Relaxed surfaces of Fe2GeO5 (Pnnm)

Miller indices refer to the conventional cell with roughly a = 8.2 Å, b = 8.3 Å, c = 6.0 Å. A slab's termination, or an adsorbate's site, needn't be the most stable one. Unless it was free, the lattice is the bulk crystal's, which may come from another functional.

A (110) slab (16 Fe, 8 Ge and 40 O atoms), relaxed in r2SCAN:
64
Lattice="5.9085 0 0 0 11.7365 0 0 0 27.6393" pbc="T T F"
O 1.431 0.338 7.23
O 4.478 0.338 7.23
Ge 0 11.405 7.911
Fe 2.954 0.976 8.014
O 0 9.631 7.975
O 2.954 2.719 8.793
Fe 0 8.804 9.583
O 0 0.113 9.687
O 2.954 0.215 9.731
O 0 6.994 10.16
O 2.954 7.096 10.437
O 1.503 9.62 10.435
O 4.405 9.62 10.435
Ge 2.954 2.824 10.504
O 2.954 4.58 10.889
Fe 1.425 5.878 10.939
Fe 4.483 5.878 10.939
Ge 2.954 8.794 10.928
Fe 1.506 11.699 10.927
Fe 4.402 11.699 10.927
O 0 4.59 11.18
O 1.533 2.079 11.325
O 4.375 2.079 11.325
Fe 0 2.906 12.134
O 0 11.287 12.248
O 2.954 11.373 12.258
O 2.954 8.748 12.663
O 1.419 6.395 12.851
O 4.489 6.395 12.851
Ge 0 5.77 13.73
O 0 4.045 13.778
Fe 2.954 7.159 13.847
Fe 2.954 10.374 13.792
Ge 0 0.027 13.91
O 0 1.751 13.861
O 1.419 11.137 14.788
O 4.489 11.137 14.788
O 2.954 8.785 14.977
O 0 6.246 15.392
O 2.954 6.159 15.381
Fe 0 2.89 15.506
O 1.533 3.717 16.314
O 4.375 3.717 16.314
O 0 1.207 16.459
O 2.954 1.216 16.75
Fe 1.506 5.833 16.712
Fe 4.402 5.833 16.712
Ge 2.954 8.738 16.711
Fe 1.425 11.654 16.701
Fe 4.483 11.654 16.701
Ge 2.954 2.972 17.136
O 1.503 7.912 17.205
O 4.405 7.912 17.205
O 2.954 10.437 17.202
O 0 10.539 17.479
O 2.954 5.581 17.909
O 0 5.683 17.953
Fe 0 8.729 18.056
O 2.954 3.077 18.846
Fe 2.954 4.82 19.625
Ge 0 6.127 19.728
O 0 7.901 19.664
O 1.431 5.458 20.409
O 4.478 5.458 20.409
